Relaxed crystal structures

Sr4CoN3 (P-6m2), relaxed in r2SCAN:
{"group": "P-6m2", "cell": {"a": 7.539, "c": 3.943}, "sites": [["Sr", "1a", 0, 0, 0], ["Sr", "3k", 0.494, 0.506, 0.5], ["Co", "1c", "1/3", "2/3", 0], ["N", "3j", 0.2002, 0.7998, 0]]}

Sr4CoN3 (C2/m), relaxed in r2SCAN:
{"group": "C2/m", "cell": {"a": 23.874, "b": 3.813, "c": 7.84, "beta": 100.56}, "sites": [["Co", "2a", 0, 0, 0], ["Co", "2c", 0, 0, 0.5], ["N", "4i", 0.0756, 0, 0.0349], ["N", "4i", 0.0757, 0, 0.5459], ["N", "4i", 0.6918, 0, 0.3471], ["Sr", "4i", 0.5804, 0, 0.2982], ["Sr", "4i", 0.5758, 0, 0.7893], ["Sr", "4i", 0.1845, 0, 0.1324], ["Sr", "4i", 0.1939, 0, 0.5684]]}

Sr4CoN3 (C2/m), relaxed in r2SCAN:
{"group": "C2/m", "cell": {"a": 12.887, "b": 3.903, "c": 9.299, "beta": 132.08}, "sites": [["N", "2a", 0, 0, 0], ["Co", "2c", 0, 0, 0.5], ["N", "4i", 0.8455, 0, 0.2468], ["Sr", "4i", 0.4192, 0, 0.1136], ["Sr", "4i", 0.2491, 0, 0.302]]}

Sr4CoN3 (C2/m), relaxed in r2SCAN:
{"group": "C2/m", "cell": {"a": 121.852, "b": 3.823, "c": 7.765, "beta": 95.18}, "sites": [["Co", "2a", 0, 0, 0], ["Co", "2c", 0, 0, 0.5], ["Co", "4i", 0.552, 0, 0.3242], ["Co", "4i", 0.552, 0, 0.8239], ["Co", "4i", 0.1039, 0, 0.1444], ["Co", "4i", 0.1041, 0, 0.6508], ["N", "4i", 0.0146, 0, 0.0208], ["N", "4i", 0.0146, 0, 0.5209], ["N", "4i", 0.5374, 0, 0.3033], ["N", "4i", 0.5374, 0, 0.8033], ["N", "4i", 0.5666, 0, 0.345], ["N", "4i", 0.5666, 0, 0.8445], ["N", "4i", 0.0894, 0, 0.1278], ["N", "4i", 0.0895, 0, 0.6266], ["N", "4i", 0.1186, 0, 0.1635], ["N", "4i", 0.1188, 0, 0.6717], ["N", "4i", 0.6412, 0, 0.4428], ["N", "4i", 0.1651, 0, 0.6986], ["N", "4i", 0.689, 0, 0.9325], ["N", "4i", 0.2134, 0, 0.1585], ["N", "4i", 0.7378, 0, 0.3855], ["Sr", "4i", 0.5158, 0, 0.2725], ["Sr", "4i", 0.5158, 0, 0.7725], ["Sr", "4i", 0.0362, 0, 0.0516], ["Sr", "4i", 0.0362, 0, 0.5515], ["Sr", "4i", 0.0678, 0, 0.0969], ["Sr", "4i", 0.0679, 0, 0.596], ["Sr", "4i", 0.5883, 0, 0.3757], ["Sr", "4i", 0.5881, 0, 0.875], ["Sr", "4i", 0.6192, 0, 0.4225], ["Sr", "4i", 0.6185, 0, 0.9159], ["Sr", "4i", 0.1393, 0, 0.2236], ["Sr", "4i", 0.1412, 0, 0.6664], ["Sr", "4i", 0.6619, 0, 0.4787], ["Sr", "4i", 0.6669, 0, 0.9175], ["Sr", "4i", 0.1859, 0, 0.708], ["Sr", "4i", 0.1918, 0, 0.1531], ["Sr", "4i", 0.7102, 0, 0.9345], ["Sr", "4i", 0.7164, 0, 0.3816], ["Sr", "4i", 0.2348, 0, 0.1612], ["Sr", "4i", 0.2408, 0, 0.6099]]}

Sr4CoN3 (Cmmm), relaxed in r2SCAN:
{"group": "Cmmm", "cell": {"a": 23.893, "b": 5.421, "c": 5.348}, "sites": [["Co", "2a", 0, 0, 0], ["Co", "2c", 0.5, 0, 0.5], ["N", "4g", 0.0741, 0, 0], ["N", "4h", 0.5744, 0, 0.5], ["N", "4g", 0.693, 0, 0], ["Sr", "4g", 0.584, 0, 0], ["Sr", "4h", 0.0764, 0, 0.5], ["Sr", "4g", 0.1986, 0, 0], ["Sr", "4h", 0.683, 0, 0.5]]}

Sr4CoN3 (P42/mmc), relaxed in r2SCAN:
{"group": "P4_2/mmc", "cell": {"a": 7.719, "c": 23.452}, "sites": [["Sr", "8o", 0, 0.2196, 0.3066], ["Sr", "8o", 0, 0.2458, 0.0802], ["Sr", "8p", 0.5, 0.2162, 0.3139], ["Sr", "8p", 0.5, 0.249, 0.0778], ["Co", "4j", 0.2564, 0, 0], ["Co", "4m", 0.2536, 0.5, 0], ["N", "8o", 0, 0.2538, 0.1922], ["N", "8o", 0, 0.2552, 0.4242], ["N", "8p", 0.5, 0.2539, 0.4242]]}

Sr4CoN3 (I4/mmm), relaxed in r2SCAN:
{"group": "I4/mmm", "cell": {"a": 16.823, "c": 5.328}, "sites": [["Sr", "8i", 0.3906, 0, 0], ["Sr", "8i", 0.1697, 0, 0], ["Sr", "16l", 0.3816, 0.2145, 0], ["N", "8j", 0.1239, 0.5, 0], ["N", "16l", 0.2628, 0.1136, 0], ["Co", "8h", 0.1863, 0.1863, 0]]}

Sr4CoN3 (P2/m), relaxed in r2SCAN:
{"group": "P2/m", "cell": {"a": 15.515, "b": 3.847, "c": 9.834, "beta": 107.64}, "sites": [["Co", "1a", 0, 0, 0], ["Co", "2m", 0.2433, 0, -0.0337], ["N", "2m", 0.0499, 0, 0.1876], ["N", "2m", 0.2997, 0, 0.1555], ["N", "2m", 0.8039, 0, 0.2206], ["N", "1f", 0, 0.5, 0.5], ["N", "2n", 0.2503, 0.5, 0.4656], ["Sr", "2n", 0.1672, 0.5, 0.19], ["Sr", "2n", 0.9352, 0.5, 0.2278], ["Sr", "2n", 0.7114, 0.5, 0.2714], ["Sr", "2n", 0.3991, 0.5, 0.1374], ["Sr", "2m", 0.1136, 0, 0.4771], ["Sr", "2m", 0.3416, 0, 0.4348]]}

Sr4CoN3 (C2/m), relaxed in r2SCAN:
{"group": "C2/m", "cell": {"a": 13.616, "b": 3.849, "c": 26.991, "beta": 91.24}, "sites": [["Co", "4i", 0.958, 0, 0.068], ["Co", "4i", 0.873, 0, 0.2002], ["N", "4i", -0.0017, 0, 0.7824], ["N", "4i", 0.914, 0, 0.9159], ["N", "4i", 0.8316, 0, 0.0496], ["N", "4i", 0.7455, 0, 0.1856], ["N", "4i", 0.6395, 0, 0.3233], ["N", "4i", 0.2173, 0, 0.4414], ["Sr", "4i", 0.5219, 0, 0.7242], ["Sr", "4i", 0.4414, 0, 0.8486], ["Sr", "4i", 0.3602, 0, 0.9808], ["Sr", "4i", 0.2784, 0, 0.1147], ["Sr", "4i", 0.1948, 0, 0.2515], ["Sr", "4i", 0.0816, 0, 0.3755], ["Sr", "4i", 0.7831, 0, 0.3851], ["Sr", "4i", 0.646, 0, 0.4938]]}

Sr4CoN3 (Pmmm), relaxed in r2SCAN:
{"group": "Pmmm", "cell": {"a": 9.097, "b": 14.624, "c": 5.369}, "sites": [["Sr", "2i", 0.2796, 0, 0], ["Sr", "2m", 0, 0.1848, 0], ["Sr", "4y", 0.2894, 0.3705, 0], ["Sr", "1c", 0, 0, 0.5], ["Sr", "4z", 0.276, 0.1748, 0.5], ["Sr", "2n", 0, 0.3642, 0.5], ["Sr", "1h", 0.5, 0.5, 0.5], ["N", "1a", 0, 0, 0], ["N", "4y", 0.3059, 0.1947, 0], ["N", "2m", 0, 0.3791, 0], ["N", "2j", 0.3052, 0, 0.5], ["N", "2n", 0, 0.1981, 0.5], ["N", "1f", 0.5, 0.5, 0], ["Co", "2o", 0.5, 0.1911, 0], ["Co", "1e", 0, 0.5, 0], ["Co", "1d", 0.5, 0, 0.5]]}

Sr4ZnN3 (C2/m), no spin, relaxed in r2SCAN:
{"group": "C2/m", "cell": {"a": 122.389, "b": 3.84, "c": 7.8, "beta": 95.34}, "sites": [["Zn", "2a", 0, 0, 0], ["Zn", "2c", 0, 0, 0.5], ["Zn", "4i", 0.5523, 0, 0.3264], ["Zn", "4i", 0.5523, 0, 0.8266], ["Zn", "4i", 0.1047, 0, 0.15], ["Zn", "4i", 0.1047, 0, 0.6548], ["N", "4i", 0.0149, 0, 0.0219], ["N", "4i", 0.0149, 0, 0.5218], ["N", "4i", 0.5374, 0, 0.3047], ["N", "4i", 0.5374, 0, 0.8047], ["N", "4i", 0.5673, 0, 0.3483], ["N", "4i", 0.5672, 0, 0.8485], ["N", "4i", 0.0897, 0, 0.1317], ["N", "4i", 0.0897, 0, 0.6311], ["N", "4i", 0.1197, 0, 0.1679], ["N", "4i", 0.1197, 0, 0.6787], ["N", "4i", 0.6419, 0, 0.4497], ["N", "4i", 0.1655, 0, 0.6974], ["N", "4i", 0.6895, 0, 0.9309], ["N", "4i", 0.2136, 0, 0.1592], ["N", "4i", 0.7379, 0, 0.3864], ["Sr", "4i", 0.5166, 0, 0.2743], ["Sr", "4i", 0.5166, 0, 0.7743], ["Sr", "4i", 0.0357, 0, 0.0522], ["Sr", "4i", 0.0357, 0, 0.5523], ["Sr", "4i", 0.0689, 0, 0.1011], ["Sr", "4i", 0.0689, 0, 0.6005], ["Sr", "4i", 0.5881, 0, 0.3789], ["Sr", "4i", 0.588, 0, 0.8785], ["Sr", "4i", 0.621, 0, 0.4323], ["Sr", "4i", 0.6206, 0, 0.9217], ["Sr", "4i", 0.1403, 0, 0.231], ["Sr", "4i", 0.1428, 0, 0.6737], ["Sr", "4i", 0.6629, 0, 0.4791], ["Sr", "4i", 0.6677, 0, 0.9187], ["Sr", "4i", 0.1865, 0, 0.7085], ["Sr", "4i", 0.1922, 0, 0.1523], ["Sr", "4i", 0.7106, 0, 0.9359], ["Sr", "4i", 0.7166, 0, 0.3816], ["Sr", "4i", 0.2349, 0, 0.1631], ["Sr", "4i", 0.2409, 0, 0.6094]]}

Sr4ZnN3 (P2/m), no spin, relaxed in r2SCAN:
{"group": "P2/m", "cell": {"a": 15.509, "b": 3.881, "c": 9.872, "beta": 107.26}, "sites": [["Zn", "1a", 0, 0, 0], ["Zn", "2m", 0.2458, 0, -0.0325], ["N", "2m", 0.053, 0, 0.1913], ["N", "2m", 0.3056, 0, 0.1589], ["N", "2m", 0.8042, 0, 0.2234], ["N", "1f", 0, 0.5, 0.5], ["N", "2n", 0.251, 0.5, 0.4647], ["Sr", "2n", 0.1694, 0.5, 0.2001], ["Sr", "2n", 0.9383, 0.5, 0.2372], ["Sr", "2n", 0.7123, 0.5, 0.277], ["Sr", "2n", 0.4074, 0.5, 0.1524], ["Sr", "2m", 0.1118, 0, 0.4773], ["Sr", "2m", 0.3421, 0, 0.4349]]}

Sr4CoN3 (P21/c), relaxed in r2SCAN:
{"group": "P2_1/c", "cell": {"a": 8.34, "b": 12.659, "c": 13.21, "beta": 107.76}, "sites": [["Sr", "4e", 0.0221, 0.1972, 0.2923], ["Sr", "4e", 0.0435, 0.0873, 0.628], ["Sr", "4e", 0.1362, 0.5414, 0.657], ["Sr", "4e", 0.2243, 0.1924, 0.036], ["Sr", "4e", 0.3023, 0.5519, 0.4276], ["Sr", "4e", 0.3593, 0.6684, 0.8867], ["Sr", "4e", 0.4452, 0.1479, 0.8152], ["Sr", "4e", 0.4663, 0.5794, 0.1795], ["Co", "4e", 0.1855, 0.7427, 0.548], ["Co", "4e", 0.2861, 0.0713, 0.4774], ["N", "4e", 0.069, 0.7113, 0.4128], ["N", "4e", 0.1509, 0.1165, 0.8386], ["N", "4e", 0.2237, 0.0195, 0.346], ["N", "4e", 0.2744, 0.7451, 0.6893], ["N", "4e", 0.3463, 0.1121, 0.6145], ["N", "4e", 0.4153, 0.0344, 0.1186]]}
